Relaxed crystal structures

Ca2GeO4 (I4/mmm), relaxed in HSE06:
{"group": "I4/mmm", "cell": {"a": 3.733, "c": 11.691}, "sites": [["Ca", "4e", 0, 0, 0.3543], ["Ge", "2a", 0, 0, 0], ["O", "4c", 0, 0.5, 0], ["O", "4e", 0, 0, 0.1611]]}
